Relaxed structures: Pbam PbZrO3(100) on Fd-3m MgAl2O4(110)

1 cell of PbZrO3(100) on 2 of MgAl2O4(110), with [001] along [001]; the film is strained by −1.6% and −3.4% in the plane and +2.5% along its normal. The learned potential PET-MAD placed the film on the substrate, for up to three pairs of terminations. DFT then relaxed up to 6 Å on each side of the interface, with the rest of the substrate held and the rest of the film rigid, and the same atoms of each slab alone.

The interface (56 Al, 28 Mg, 196 O, 28 Pb and 28 Zr atoms), relaxed in r2SCAN+rVV10:
336
Lattice="0 8.0617 0 -11.401 0 0 0 0 57.6" pbc="T T F"
O -7.704 4.549 7.202
O -2.004 4.549 7.202
O -8.472 1.198 7.407
O -2.772 1.198 7.407
Al -8.395 3.001 7.535
Al -2.694 3.001 7.535
Mg -8.451 5.984 8.401
Mg -2.751 5.984 8.401
O -9.925 2.97 8.465
O -4.225 2.97 8.465
Mg -5.924 4.125 8.454
Mg -0.223 4.125 8.454
O -9.999 7.169 8.61
O -4.298 7.169 8.61
Al -9.83 0.89 8.681
Al -4.129 0.89 8.681
O -7.023 7.204 8.718
O -1.322 7.204 8.718
Al -7.235 0.88 8.823
Al -1.535 0.88 8.823
O -7.191 2.736 8.866
O -1.491 2.736 8.866
O -11.335 0.906 9.742
O -5.634 0.906 9.742
Al -11.342 6.991 9.894
Al -5.642 6.991 9.894
O -8.62 1.151 10.024
O -2.92 1.151 10.024
O -8.538 4.902 10.15
O -2.838 4.902 10.15
O -11.397 5.119 10.122
O -5.697 5.119 10.122
Al -8.533 3.035 10.169
Al -2.833 3.035 10.169
Mg -11.393 1.99 11.406
Mg -5.693 1.99 11.406
Al -9.982 5.048 11.43
Al -4.281 5.048 11.43
Al -7.115 5.063 11.443
Al -1.414 5.063 11.443
O -10.142 6.923 11.434
O -4.442 6.923 11.434
O -9.838 3.14 11.463
O -7.262 3.13 11.515
O -4.138 3.14 11.463
O -1.561 3.13 11.515
O -6.945 6.942 11.455
O -1.244 6.942 11.455
Mg -8.552 7.974 11.509
Mg -2.851 7.974 11.509
O -8.551 4.93 12.717
O -2.85 4.93 12.717
O -5.7 5.147 12.717
O 0 5.147 12.717
Al -8.551 3.023 12.871
Al -2.85 3.023 12.871
Al -5.7 7.054 12.871
Al 0 7.054 12.871
O -5.7 0.899 13.024
O 0 0.899 13.024
O -8.551 1.116 13.024
O -2.85 1.116 13.024
Al -9.976 1.008 14.296
Al -7.126 1.008 14.296
Al -4.275 1.008 14.296
Al -1.425 1.008 14.296
O -9.823 2.915 14.296
O -7.279 2.915 14.296
O -4.122 2.915 14.296
O -1.578 2.915 14.296
Mg -5.7 4.031 14.296
Mg 0 4.031 14.296
Mg -8.551 6.046 14.296
Mg -2.85 6.046 14.296
O -10.129 7.162 14.296
O -6.972 7.162 14.296
O -4.429 7.162 14.296
O -1.272 7.162 14.296
O -5.7 0.899 15.568
O 0 0.899 15.568
O -8.551 1.116 15.568
O -2.85 1.116 15.568
Al -8.551 3.023 15.721
Al -2.85 3.023 15.721
Al -5.7 7.054 15.721
Al 0 7.054 15.721
O -8.551 4.93 15.874
O -2.85 4.93 15.874
O -5.7 5.147 15.874
O 0 5.147 15.874
Mg -8.551 0 17.146
Mg -2.85 0 17.146
Mg -5.7 2.015 17.146
Mg 0 2.015 17.146
O -9.823 3.131 17.146
O -7.279 3.131 17.146
O -4.122 3.131 17.146
O -1.578 3.131 17.146
Al -9.976 5.039 17.146
Al -7.126 5.039 17.146
Al -4.275 5.039 17.146
Al -1.425 5.039 17.146
O -10.129 6.946 17.146
O -6.972 6.946 17.146
O -4.429 6.946 17.146
O -1.272 6.946 17.146
O -8.551 4.93 18.418
O -2.85 4.93 18.418
O -5.7 5.147 18.418
O 0 5.147 18.418
Al -8.551 3.023 18.571
Al -2.85 3.023 18.571
Al -5.7 7.054 18.571
Al 0 7.054 18.571
O -5.7 0.899 18.724
O 0 0.899 18.724
O -8.551 1.116 18.724
O -2.85 1.116 18.724
Al -9.976 1.008 19.996
Al -7.126 1.008 19.996
Al -4.275 1.008 19.996
Al -1.425 1.008 19.996
O -9.823 2.915 19.996
O -7.279 2.915 19.996
O -4.122 2.915 19.996
O -1.578 2.915 19.996
Mg -5.7 4.031 19.996
Mg 0 4.031 19.996
Mg -8.551 6.046 19.996
Mg -2.85 6.046 19.996
O -10.129 7.162 19.996
O -6.972 7.162 19.996
O -4.429 7.162 19.996
O -1.272 7.162 19.996
O -5.7 0.899 21.268
O 0 0.899 21.268
O -8.551 1.116 21.268
O -2.85 1.116 21.268
Al -8.551 3.023 21.421
Al -2.85 3.023 21.421
Al -5.7 7.054 21.421
Al 0 7.054 21.421
O -8.551 4.93 21.575
O -2.85 4.93 21.575
O -5.7 5.147 21.575
O 0 5.147 21.575
O -9.824 3.135 22.796
O -7.264 3.144 22.827
O -4.132 3.139 22.82
O -1.565 3.147 22.844
Al -9.984 5.054 22.844
O -10.15 6.941 22.848
O -4.465 6.946 22.844
O -1.249 6.927 22.847
Mg -8.548 7.987 22.789
Mg -2.848 7.96 22.766
Mg -5.704 2.007 22.868
Mg 0 2.017 22.855
Al -7.12 5.046 22.853
Al -4.272 5.065 22.875
Al -1.436 5.053 22.881
O -6.965 6.925 22.855
O -8.567 4.917 24.141
O -2.808 1.152 24.233
Al -8.542 3.05 24.157
Al -2.853 3.065 24.192
O -2.861 4.918 24.172
O -11.393 5.114 24.167
O -5.714 5.11 24.167
O -8.489 1.158 24.281
Al -5.776 6.981 24.389
Al -0.022 6.991 24.374
O -5.787 0.924 24.525
O -0.026 0.92 24.492
Al -4.185 0.859 25.411
Al -9.861 0.898 25.479
Al -1.544 0.888 25.503
O -4.196 2.69 25.547
O -9.918 2.754 25.462
Al -7.274 0.892 25.614
O -10.073 7.222 25.606
O -4.423 7.201 25.573
O -1.349 7.19 25.62
O -7.114 7.174 25.668
O -1.527 2.886 25.791
O -7.229 3.02 25.773
Mg -11.254 4.081 25.801
Mg -5.461 4.117 25.822
Mg -8.645 5.983 25.869
Mg -2.924 6.21 26.2
O -2.907 1.006 26.81
Al -8.722 3.027 26.792
O -8.613 1.222 26.899
Al -2.982 2.894 26.912
O -9.415 4.59 27.134
O -3.663 4.569 27.057
O -2.664 6.723 28.294
O -2.745 2.748 28.659
Zr -2.897 0.569 29.005
Pb -10.899 6.317 28.976
Zr -2.963 4.858 29.09
Pb -6.045 2.595 29.408
O -4.525 0.566 30.006
O -4.47 4.826 30.211
O -1.294 4.905 30.194
O -1.566 0.539 30.419
O -10.142 7.913 30.381
O -9.939 5.12 30.543
O -7.268 1.151 30.587
O -7.213 4.124 30.569
O -5.231 2.631 31.644
Pb -8.653 6.681 31.625
Zr -0.026 0.584 31.775
O -11.113 2.599 31.835
Pb -8.487 2.698 31.833
Zr -0.037 4.607 31.824
Zr -5.765 0.596 31.887
Zr -5.748 4.682 31.917
O -5.805 6.676 31.938
Pb -2.968 6.679 32.128
Pb -2.968 2.603 32.221
O -0.514 6.638 32.289
O -4.012 0.566 33.083
O -4.053 4.711 33.151
O -9.912 0.239 33.32
O -9.948 4.993 33.37
O -7.015 0.907 33.48
O -1.26 0.933 33.512
O -7.048 4.328 33.471
O -1.268 4.29 33.519
Pb -11.389 6.659 34.526
O -2.612 6.661 34.514
O -3.223 2.626 34.712
Pb -0.11 2.609 34.713
Zr -8.538 0.613 34.821
Zr -8.535 4.641 34.824
Zr -2.835 0.613 34.928
Zr -2.836 4.641 34.924
O -8.924 2.625 35.041
Pb -5.644 6.653 35.12
Pb -5.723 2.631 35.163
O -8.191 6.657 35.185
O -4.383 0.344 36.223
O -4.39 4.897 36.217
O -1.42 0.796 36.384
O -7.127 0.982 36.385
O -7.119 4.266 36.378
O -1.425 4.453 36.384
O -9.86 0.354 36.54
O -9.861 4.905 36.539
Pb -8.52 2.624 37.599
Pb -8.599 6.666 37.638
O -6.057 6.654 37.575
O -5.322 2.626 37.715
Zr -0.006 0.608 37.839
Zr -0.007 4.635 37.836
Zr -5.707 0.61 37.937
Zr -5.707 4.638 37.939
O -11.022 2.624 38.055
Pb -2.897 6.662 38.136
Pb -2.82 2.619 38.174
O -0.358 6.653 38.203
O -4.155 0.358 39.233
O -4.161 4.904 39.236
O -7.118 0.793 39.396
O -1.425 0.988 39.392
O -1.419 4.266 39.397
O -7.125 4.449 39.392
O -10.082 0.342 39.551
O -10.089 4.893 39.558
Pb -0.022 2.63 40.612
O -2.491 6.659 40.585
O -3.223 2.626 40.739
Pb -11.344 6.646 40.653
Zr -8.538 0.613 40.848
Zr -8.535 4.641 40.851
Zr -2.835 0.613 40.954
Zr -2.836 4.641 40.951
O -8.924 2.625 41.068
Pb -5.644 6.653 41.147
Pb -5.723 2.631 41.19
O -8.191 6.657 41.212
O -4.383 0.344 42.249
O -4.39 4.897 42.244
O -1.42 0.796 42.41
O -7.127 0.982 42.412
O -7.119 4.266 42.405
O -1.425 4.453 42.41
O -9.86 0.354 42.566
O -9.861 4.905 42.566
Pb -8.52 2.624 43.626
O -6.057 6.654 43.602
O -5.322 2.626 43.741
Pb -8.599 6.666 43.664
Zr -0.006 0.608 43.865
Zr -0.007 4.635 43.862
Zr -5.707 0.61 43.964
Zr -5.707 4.638 43.966
O -11.022 2.624 44.082
Pb -2.82 2.619 44.201
Pb -2.897 6.662 44.163
O -0.358 6.653 44.23
O -7.194 0.849 45.324
O -1.537 0.963 45.318
O -1.532 4.277 45.322
O -7.194 4.394 45.324
O -4.278 0.295 45.395
O -4.274 4.952 45.392
O -10.193 0.473 45.629
O -10.197 4.773 45.63
O -2.37 6.655 46.481
Pb -11.245 2.623 46.559
Pb -11.287 6.654 46.665
Zr -8.5 0.582 46.895
O -3.155 2.623 46.897
Zr -2.825 4.638 46.948
Zr -8.502 4.666 46.891
Zr -2.828 0.609 46.954
O -8.965 2.624 46.963
Pb -5.804 2.628 47
O -8.432 6.654 46.965
Pb -5.643 6.654 47.215
O -7.03 1.118 48.237
O -7.032 4.132 48.236
O -4.207 5.255 48.332
O -4.21 8.051 48.332
O -1.458 0.473 48.531
O -1.458 4.776 48.531
O -9.845 0.62 48.629
O -9.845 4.62 48.63
Pb -8.222 2.628 49.442
Pb -3.152 6.65 49.675
Zr -11.362 0.59 49.771
Zr -11.363 4.65 49.77
O -11.357 2.62 50.343
O -0.052 6.65 50.416

The strained slab of Pbam PbZrO3(100) alone (84 O, 28 Pb and 28 Zr atoms), relaxed in r2SCAN+rVV10:
140
Lattice="0 8.0617 0 -11.401 0 0 0 0 35.84" pbc="T T F"
O -2.782 2.628 6.895
O -2.849 6.66 6.969
Zr -2.849 0.634 7.544
Zr -2.854 4.622 7.545
Pb -11.089 6.699 7.712
Pb -6.032 2.64 7.772
O -4.36 0.865 8.693
O -4.38 4.394 8.679
O -1.358 0.476 8.782
O -1.393 4.77 8.809
O -10 0.016 9.029
O -10.024 5.281 9.013
O -7.137 1.182 9.072
O -7.151 4.086 9.079
Pb -8.624 6.659 10.205
O -5.647 6.664 10.249
Pb -8.401 2.623 10.34
Zr -5.714 0.603 10.432
Zr 0 0.652 10.386
O -11.028 2.638 10.371
Zr -0.002 4.623 10.377
Zr -5.719 4.663 10.431
Pb -2.966 6.666 10.618
O -5.3 2.635 10.663
Pb -3.034 2.635 10.761
O -0.481 6.668 10.79
O -3.98 0.469 11.663
O -3.975 4.799 11.654
O -9.912 0.259 11.878
O -9.903 5.013 11.87
O -7.027 0.779 11.991
O -7.018 4.491 12.001
O -1.231 0.977 12.063
O -1.226 4.3 12.065
Pb -11.4 6.661 13.072
O -2.517 6.667 13.096
O -3.21 2.635 13.245
Pb -0.101 2.637 13.306
Zr -8.524 0.623 13.355
Zr -8.522 4.651 13.358
Zr -2.822 0.623 13.461
Zr -2.823 4.651 13.458
O -8.91 2.635 13.575
Pb -5.709 2.64 13.697
O -8.178 6.667 13.719
Pb -5.631 6.663 13.654
O -4.369 0.354 14.756
O -4.376 4.907 14.751
O -1.406 0.806 14.917
O -7.113 0.992 14.919
O -7.106 4.275 14.912
O -1.412 4.463 14.917
O -9.846 0.364 15.074
O -9.848 4.915 15.073
Pb -8.507 2.634 16.133
O -6.044 6.664 16.109
O -5.309 2.635 16.248
Pb -8.585 6.675 16.172
Zr -11.393 0.617 16.372
Zr -11.394 4.645 16.369
Zr -5.693 0.62 16.471
Zr -5.693 4.648 16.473
O -11.008 2.634 16.589
Pb -2.806 2.628 16.708
Pb -2.884 6.672 16.67
O -0.345 6.663 16.737
O -4.142 0.368 17.767
O -4.147 4.913 17.77
O -7.104 0.803 17.93
O -1.412 0.998 17.925
O -1.405 4.276 17.931
O -7.112 4.458 17.926
O -10.069 0.351 18.085
O -10.075 4.903 18.091
Pb -0.008 2.639 19.146
O -2.477 6.669 19.119
Pb -11.33 6.655 19.187
O -3.21 2.635 19.272
Zr -8.524 0.623 19.381
Zr -8.522 4.651 19.384
Zr -2.822 0.623 19.488
Zr -2.823 4.651 19.484
O -8.91 2.635 19.602
Pb -5.709 2.64 19.723
O -8.178 6.667 19.746
Pb -5.631 6.663 19.681
O -4.369 0.354 20.783
O -4.376 4.907 20.777
O -1.406 0.806 20.944
O -7.113 0.992 20.945
O -7.106 4.275 20.939
O -1.412 4.463 20.944
O -9.846 0.364 21.1
O -9.848 4.915 21.099
O -6.044 6.664 22.136
Pb -8.507 2.634 22.16
Pb -8.585 6.675 22.198
O -5.309 2.635 22.275
Zr -11.393 0.617 22.399
Zr -11.394 4.645 22.396
Zr -5.693 0.62 22.497
Zr -5.693 4.648 22.5
O -11.008 2.634 22.616
Pb -2.806 2.628 22.734
Pb -2.884 6.672 22.697
O -0.345 6.663 22.764
O -4.265 0.305 23.929
O -7.181 0.859 23.857
O -1.524 0.972 23.852
O -1.519 4.287 23.855
O -7.181 4.404 23.858
O -4.261 4.962 23.926
O -10.18 0.483 24.163
O -10.183 4.782 24.164
O -2.357 6.665 25.014
Pb -11.232 2.632 25.093
Pb -11.274 6.664 25.198
Zr -8.487 0.591 25.428
O -3.142 2.633 25.43
Zr -8.489 4.676 25.425
Zr -2.814 0.619 25.488
O -8.951 2.633 25.496
Pb -5.791 2.637 25.534
Zr -2.811 4.647 25.482
O -8.419 6.664 25.499
Pb -5.63 6.664 25.749
O -7.016 1.128 26.77
O -7.019 4.142 26.77
O -4.193 5.264 26.866
O -4.196 8.061 26.866
O -1.445 0.482 27.064
O -1.444 4.785 27.064
O -9.832 0.63 27.163
O -9.831 4.63 27.164
Pb -8.208 2.637 27.976
Pb -3.139 6.66 28.209
Zr -11.349 0.6 28.305
Zr -11.349 4.659 28.304
O -11.344 2.629 28.877
O -0.039 6.66 28.949

The interface (56 Al, 28 Mg, 196 O, 28 Pb and 28 Zr atoms), relaxed in r2SCAN+rVV10:
336
Lattice="0 8.0617 0 -11.401 0 0 0 0 57.6" pbc="T T F"
O -7.704 4.549 7.137
O -2.004 4.549 7.137
O -8.472 1.198 7.343
O -2.772 1.198 7.343
Al -8.395 3.001 7.47
Al -2.694 3.001 7.47
Mg -8.451 5.984 8.336
Mg -2.751 5.984 8.336
O -9.925 2.97 8.4
O -4.225 2.97 8.4
Mg -5.924 4.125 8.389
Mg -0.223 4.125 8.389
O -9.999 7.169 8.546
O -4.298 7.169 8.546
Al -9.83 0.89 8.617
Al -4.129 0.89 8.617
O -7.023 7.204 8.653
O -1.322 7.204 8.653
Al -7.235 0.88 8.758
Al -1.535 0.88 8.758
O -7.191 2.736 8.802
O -1.491 2.736 8.802
O -11.335 0.906 9.677
O -5.634 0.906 9.677
Al -11.342 6.991 9.829
Al -5.642 6.991 9.829
O -8.62 1.151 9.959
O -2.92 1.151 9.959
Al -8.533 3.035 10.104
Al -2.833 3.035 10.104
O -8.538 4.902 10.085
O -2.838 4.902 10.085
O -11.397 5.119 10.057
O -5.697 5.119 10.057
Mg -11.393 1.99 11.341
Mg -5.693 1.99 11.341
O -9.838 3.14 11.399
O -4.138 3.14 11.399
Al -9.982 5.048 11.365
Al -4.281 5.048 11.365
Al -7.115 5.063 11.379
Al -1.414 5.063 11.379
O -10.142 6.923 11.37
O -6.945 6.942 11.39
O -4.442 6.923 11.37
O -1.244 6.942 11.39
Mg -8.552 7.974 11.444
Mg -2.851 7.974 11.444
O -7.262 3.13 11.451
O -1.561 3.13 11.451
O -8.551 4.93 12.653
O -2.85 4.93 12.653
O -5.7 5.147 12.653
O 0 5.147 12.653
Al -8.551 3.023 12.806
Al -2.85 3.023 12.806
Al -5.7 7.054 12.806
Al 0 7.054 12.806
O -5.7 0.899 12.959
O 0 0.899 12.959
O -8.551 1.116 12.959
O -2.85 1.116 12.959
Al -9.976 1.008 14.231
Al -7.126 1.008 14.231
Al -4.275 1.008 14.231
Al -1.425 1.008 14.231
O -9.823 2.915 14.231
O -7.279 2.915 14.231
O -4.122 2.915 14.231
O -1.578 2.915 14.231
Mg -5.7 4.031 14.231
Mg 0 4.031 14.231
Mg -8.551 6.046 14.231
Mg -2.85 6.046 14.231
O -10.129 7.162 14.231
O -6.972 7.162 14.231
O -4.429 7.162 14.231
O -1.272 7.162 14.231
O -5.7 0.899 15.503
O 0 0.899 15.503
O -8.551 1.116 15.503
O -2.85 1.116 15.503
Al -8.551 3.023 15.656
Al -2.85 3.023 15.656
Al -5.7 7.054 15.656
Al 0 7.054 15.656
O -8.551 4.93 15.809
O -2.85 4.93 15.809
O -5.7 5.147 15.809
O 0 5.147 15.809
Mg -8.551 0 17.081
Mg -2.85 0 17.081
Mg -5.7 2.015 17.081
Mg 0 2.015 17.081
O -9.823 3.131 17.081
O -7.279 3.131 17.081
O -4.122 3.131 17.081
O -1.578 3.131 17.081
Al -9.976 5.039 17.081
Al -7.126 5.039 17.081
Al -4.275 5.039 17.081
Al -1.425 5.039 17.081
O -10.129 6.946 17.081
O -6.972 6.946 17.081
O -4.429 6.946 17.081
O -1.272 6.946 17.081
O -8.551 4.93 18.353
O -2.85 4.93 18.353
O -5.7 5.147 18.353
O 0 5.147 18.353
Al -8.551 3.023 18.506
Al -2.85 3.023 18.506
Al -5.7 7.054 18.506
Al 0 7.054 18.506
O -5.7 0.899 18.66
O 0 0.899 18.66
O -8.551 1.116 18.66
O -2.85 1.116 18.66
Al -9.976 1.008 19.931
Al -7.126 1.008 19.931
Al -4.275 1.008 19.931
Al -1.425 1.008 19.931
O -9.823 2.915 19.931
O -7.279 2.915 19.931
O -4.122 2.915 19.931
O -1.578 2.915 19.931
Mg -5.7 4.031 19.931
Mg 0 4.031 19.931
Mg -8.551 6.046 19.931
Mg -2.85 6.046 19.931
O -10.129 7.162 19.931
O -6.972 7.162 19.931
O -4.429 7.162 19.931
O -1.272 7.162 19.931
O -5.7 0.899 21.203
O 0 0.899 21.203
O -8.551 1.116 21.203
O -2.85 1.116 21.203
Al -8.551 3.023 21.357
Al -2.85 3.023 21.357
Al -5.7 7.054 21.357
Al 0 7.054 21.357
O -8.551 4.93 21.51
O -2.85 4.93 21.51
O -5.7 5.147 21.51
O 0 5.147 21.51
O -1.574 3.134 22.724
Mg -8.552 7.963 22.703
Mg -2.853 7.981 22.719
Mg -11.399 2.015 22.792
Mg -5.697 2.003 22.806
O -9.834 3.145 22.781
O -7.269 3.137 22.757
O -4.138 3.141 22.762
Al -4.279 5.044 22.79
Al -9.965 5.051 22.815
Al -7.126 5.064 22.81
Al -1.417 5.054 22.779
O -10.148 6.924 22.783
O -6.937 6.945 22.781
O -4.436 6.921 22.79
O -1.249 6.939 22.781
Al -2.853 3.043 24.083
Al -8.547 3.067 24.13
O -8.535 4.92 24.112
O -2.834 4.912 24.077
O -5.686 5.109 24.101
O -0.005 5.11 24.099
O -8.591 1.154 24.175
O -2.916 1.151 24.207
Al -11.371 6.986 24.31
Al -5.624 6.978 24.326
O -11.364 0.917 24.429
O -5.616 0.917 24.462
Al -9.853 0.888 25.446
Al -7.215 0.858 25.351
Al -1.538 0.889 25.404
O -1.488 2.742 25.374
Al -4.123 0.883 25.547
O -7.196 2.693 25.485
O -6.977 7.2 25.514
O -1.32 7.216 25.531
O -10.043 7.188 25.559
O -4.284 7.165 25.604
O -9.864 2.903 25.733
O -4.186 2.998 25.722
Mg -0.169 4.083 25.736
Mg -5.925 4.119 25.761
Mg -2.744 5.979 25.82
Mg -8.47 6.196 26.128
Al -2.683 3.009 26.714
O -8.493 1.013 26.754
O -2.774 1.205 26.82
Al -8.399 2.906 26.846
O -7.679 4.573 27.025
O -1.966 4.564 27.041
O -8.765 6.729 28.252
O -8.662 2.765 28.587
Zr -8.652 0.605 28.959
Zr -8.463 4.878 29.037
Pb -0.445 6.754 29.163
Pb -0.333 3.116 29.251
O -10.249 4.701 29.855
O -10.267 0.667 29.981
O -1.538 0.324 30.281
O -7.289 0.527 30.322
O -1.46 4.823 30.265
O -4.482 4.258 30.488
O -7.391 5.054 30.593
O -4.228 0.964 30.808
Pb -3.096 7.154 31.448
O -0.124 2.737 31.459
Pb -3.158 2.882 31.503
O -11.242 6.731 31.624
Zr -0.209 0.697 31.845
Zr -5.918 0.756 31.82
Zr -5.792 4.764 31.835
Zr -0.249 4.804 31.967
O -5.499 6.793 32.139
Pb -8.811 2.721 32.151
O -6.322 2.739 32.255
Pb -8.703 6.721 32.265
O -9.957 4.581 33.11
O -10.061 0.875 33.182
O -1.679 0.482 33.255
O -7.304 0.36 33.426
O -4.456 4.353 33.465
O -1.503 4.896 33.481
O -7.237 5.12 33.49
O -4.607 0.999 33.625
O -8.492 2.727 34.534
Pb -5.847 2.74 34.619
Pb -5.924 6.815 34.615
O -9.107 6.759 34.73
Zr -3.018 0.713 34.842
Zr -3.021 4.746 34.839
Zr -8.72 0.713 34.942
Zr -8.719 4.746 34.945
Pb -0.127 2.725 35.138
O -3.407 6.758 35.059
O -2.674 2.729 35.203
Pb -0.206 6.764 35.181
O -10.274 0.969 36.235
O -10.266 4.478 36.241
O -1.602 0.337 36.396
O -7.309 0.525 36.401
O -7.304 4.929 36.401
O -1.61 5.116 36.403
O -4.344 0.977 36.557
O -4.342 4.488 36.558
O -0.54 2.726 37.593
Pb -3.003 6.757 37.617
Pb -3.082 2.737 37.656
O -11.206 6.759 37.732
Zr -5.891 0.707 37.853
Zr -5.89 4.741 37.856
Zr -0.19 0.71 37.957
Zr -0.19 4.744 37.955
O -5.505 6.758 38.073
Pb -8.781 2.734 38.154
O -6.242 2.725 38.221
Pb -8.704 6.752 38.192
O -10.044 0.975 39.254
O -10.039 4.492 39.251
O -7.303 0.338 39.415
O -1.608 0.52 39.41
O -1.601 4.927 39.414
O -7.309 5.121 39.409
O -4.572 0.965 39.576
O -4.565 4.475 39.569
O -8.375 2.731 40.603
Pb -5.906 6.763 40.63
Pb -5.827 2.717 40.671
O -9.107 6.759 40.756
Zr -3.018 0.713 40.868
Zr -3.021 4.746 40.865
Zr -8.72 0.713 40.968
Zr -8.719 4.746 40.972
O -3.407 6.758 41.086
O -2.674 2.729 41.23
Pb -0.127 2.725 41.165
Pb -0.206 6.764 41.207
O -10.274 0.969 42.261
O -10.266 4.478 42.267
O -1.602 0.337 42.423
O -7.309 0.525 42.428
O -7.304 4.929 42.428
O -1.61 5.116 42.429
O -4.344 0.977 42.584
O -4.342 4.488 42.584
O -0.54 2.726 43.62
Pb -3.003 6.757 43.644
Pb -3.082 2.737 43.682
O -11.206 6.759 43.759
Zr -5.891 0.707 43.88
Zr -5.89 4.741 43.883
Zr -0.19 0.71 43.984
Zr -0.19 4.744 43.981
O -5.505 6.758 44.1
Pb -8.781 2.734 44.181
O -6.242 2.725 44.248
Pb -8.704 6.752 44.218
O -10.065 1.013 45.262
O -10.073 4.438 45.27
O -7.337 0.339 45.377
O -1.639 0.503 45.432
O -1.643 4.944 45.424
O -7.337 5.103 45.379
O -4.604 0.916 45.65
O -4.599 4.532 45.643
O -8.372 2.727 46.569
Pb -5.852 2.729 46.644
Pb -5.959 6.757 46.576
O -9.086 6.757 46.72
Zr -2.971 0.669 46.897
Zr -2.968 4.792 46.891
Zr -8.779 0.727 46.989
Zr -8.791 4.727 46.999
O -3.524 6.758 47.197
O -2.895 2.728 47.319
Pb -0.042 2.73 47.384
Pb -0.069 6.786 47.575
O -10.33 0.923 48.168
O -10.321 4.497 48.188
O -7.258 0.639 48.381
O -7.27 4.827 48.389
O -1.736 0.297 48.52
O -1.755 5.123 48.535
O -4.386 4.516 48.844
O -4.369 0.935 48.854
Pb -3.024 2.753 49.56
Pb -2.885 6.759 49.597
Zr -6.032 0.729 49.825
Zr -6.043 4.731 49.828
O -5.913 6.759 50.386
O -6.042 2.728 50.481

The strained slab of Pbam PbZrO3(100) alone (84 O, 28 Pb and 28 Zr atoms), relaxed in r2SCAN+rVV10:
140
Lattice="0 8.0617 0 -11.401 0 0 0 0 35.84" pbc="T T F"
O -8.511 2.733 6.859
O -8.673 6.76 6.905
Zr -8.591 0.729 7.492
Zr -8.518 4.74 7.469
Pb -0.294 6.758 7.724
Pb -0.299 2.977 7.752
O -10.172 4.554 8.446
O -10.226 0.859 8.487
O -1.38 4.879 8.697
O -1.482 0.316 8.754
O -7.348 0.623 8.942
O -7.388 4.877 8.994
O -4.383 4.383 9.057
O -4.222 0.949 9.269
Pb -3.111 7.088 9.842
O -0.216 2.732 10.003
Pb -3.16 2.873 10.013
O -11.153 6.739 10.038
Zr -5.811 4.77 10.31
Zr -0.206 0.698 10.368
Zr -5.877 0.767 10.351
Zr -0.232 4.796 10.437
Pb -8.774 2.741 10.633
O -5.495 6.791 10.617
Pb -8.674 6.74 10.737
O -6.286 2.751 10.762
O -9.966 4.597 11.614
O -10.027 0.849 11.655
O -1.648 0.459 11.767
O -7.273 0.355 11.941
O -1.526 4.932 11.922
O -4.477 4.378 11.989
O -7.235 5.118 11.971
O -4.581 1.025 12.111
O -8.486 2.731 13.027
Pb -5.832 2.761 13.128
Pb -5.914 6.794 13.118
O -9.094 6.763 13.219
Zr -3.005 0.717 13.332
Zr -3.007 4.75 13.329
Zr -8.707 0.717 13.431
Zr -8.706 4.75 13.435
O -3.393 6.762 13.549
Pb -0.114 2.729 13.628
O -2.661 2.733 13.693
Pb -0.193 6.768 13.67
O -10.26 0.973 14.724
O -10.253 4.481 14.73
O -1.589 0.341 14.886
O -7.296 0.529 14.891
O -7.29 4.934 14.891
O -1.596 5.12 14.893
O -4.331 0.981 15.047
O -4.329 4.492 15.047
Pb -3.068 2.741 16.145
O -0.527 2.73 16.083
Pb -2.99 6.761 16.107
O -11.193 6.763 16.222
Zr -5.878 0.711 16.343
Zr -5.876 4.745 16.346
Zr -0.176 0.714 16.447
Zr -0.176 4.748 16.445
Pb -8.768 2.738 16.644
O -5.492 6.762 16.563
O -6.229 2.729 16.711
Pb -8.691 6.756 16.681
O -10.031 0.979 17.744
O -10.026 4.496 17.741
O -7.289 0.342 17.904
O -1.595 0.524 17.899
O -1.587 4.931 17.903
O -7.296 5.125 17.899
O -4.559 0.969 18.065
O -4.552 4.479 18.059
O -8.361 2.735 19.093
Pb -5.892 6.767 19.119
Pb -5.813 2.721 19.16
O -9.094 6.763 19.246
Zr -3.005 0.717 19.358
Zr -3.007 4.75 19.355
Zr -8.707 0.717 19.458
Zr -8.706 4.75 19.462
O -3.393 6.762 19.575
O -2.661 2.733 19.719
Pb -0.114 2.729 19.654
Pb -0.193 6.768 19.697
O -10.26 0.973 20.751
O -10.253 4.481 20.757
O -1.589 0.341 20.912
O -7.296 0.529 20.918
O -7.29 4.934 20.918
O -1.596 5.12 20.919
O -4.331 0.981 21.073
O -4.329 4.492 21.074
O -0.527 2.73 22.109
Pb -2.99 6.761 22.133
Pb -3.068 2.741 22.172
O -11.193 6.763 22.248
Zr -5.878 0.711 22.369
Zr -5.876 4.745 22.372
Zr -0.176 0.714 22.473
Zr -0.176 4.748 22.471
O -5.492 6.762 22.589
Pb -8.768 2.738 22.67
O -6.229 2.729 22.737
Pb -8.691 6.756 22.708
O -10.052 1.017 23.751
O -10.06 4.442 23.76
O -7.324 0.343 23.866
O -1.626 0.507 23.922
O -1.629 4.948 23.913
O -7.324 5.107 23.869
O -4.59 0.92 24.14
O -4.585 4.536 24.133
O -8.358 2.731 25.059
Pb -5.838 2.733 25.134
Pb -5.946 6.761 25.065
O -9.073 6.761 25.21
Zr -2.958 0.672 25.387
Zr -2.955 4.796 25.381
Zr -8.765 0.731 25.479
Zr -8.777 4.731 25.488
O -3.511 6.762 25.687
O -2.882 2.732 25.809
Pb -0.029 2.734 25.874
Pb -0.056 6.79 26.064
O -10.317 0.927 26.658
O -10.308 4.501 26.678
O -7.245 0.643 26.87
O -7.257 4.831 26.879
O -1.722 0.301 27.009
O -1.742 5.127 27.025
O -4.356 0.939 27.343
O -4.373 4.52 27.334
Pb -3.011 2.757 28.05
Pb -2.871 6.763 28.086
Zr -6.018 0.733 28.314
Zr -6.029 4.736 28.318
O -5.9 6.763 28.875
O -6.029 2.732 28.97
